Relaxed point defects in BiIn7Au4 (P-43m)

Each is one defect in a periodic cell, named by the atoms that it adds and removes. Nearby atoms may have rearranged, and its site needn't be the most stable one. Unless it was free, the lattice is the bulk crystal's, which may come from another functional.

One interstitial H atom (Au16Bi4HIn28), relaxed in r2SCAN with the lattice free:
49
Lattice="-6.6762 -6.6318 -6.6729 -6.6573 -6.6594 6.6817 -6.6733 6.6477 6.6541" pbc="T T T"
Au -8.396 -4.935 -1.759
Au -11.606 -8.362 -1.707
H -5.348 -2.947 -0.757
In -13.329 -9.988 0.005
In -9.988 -6.662 -0.026
In -13.33 -3.335 -0.021
In -10.069 -3.325 -0.032
In -10.003 -0.008 -0.034
In -3.315 -0.023 -0.023
In -6.923 -3.548 0.242
Au -11.613 -4.965 1.703
Au -15.054 -1.707 1.705
Au -8.398 -1.682 1.719
Au -11.615 1.693 1.681
Au -4.959 1.671 1.69
In -13.343 -9.984 3.286
In -16.652 -6.682 3.333
In -13.333 -6.67 3.302
In -9.938 -6.648 3.265
In -16.662 -3.337 3.338
In -13.34 -3.347 3.303
In -9.986 -3.348 3.316
In -13.34 -0.009 3.309
In -10.02 -0.017 3.32
In -6.65 -0.02 3.318
In -3.336 -0.017 3.319
In -6.666 3.297 3.302
In -6.644 -3.334 3.384
Au -11.523 -8.302 4.833
Au -15.042 -4.967 4.937
Au -8.369 -4.96 4.946
Au -11.619 -1.753 4.916
Au -8.387 1.684 4.914
Au -4.961 4.91 4.922
Bi -13.323 -6.679 6.635
In -13.315 -3.394 6.642
In -16.659 -3.342 6.647
Bi -13.322 -0.047 6.628
Bi -6.67 -0.015 6.643
Bi -6.673 6.633 6.638
In -10.013 -3.37 6.65
In -10.009 -0.04 6.65
In -9.922 3.24 6.706
Au -15.007 -1.749 8.336
Au -8.396 -1.741 8.344
Au -11.6 1.642 8.431
In -16.622 -3.359 9.947
In -10.001 -3.36 9.977
In -13.325 -0.046 9.999
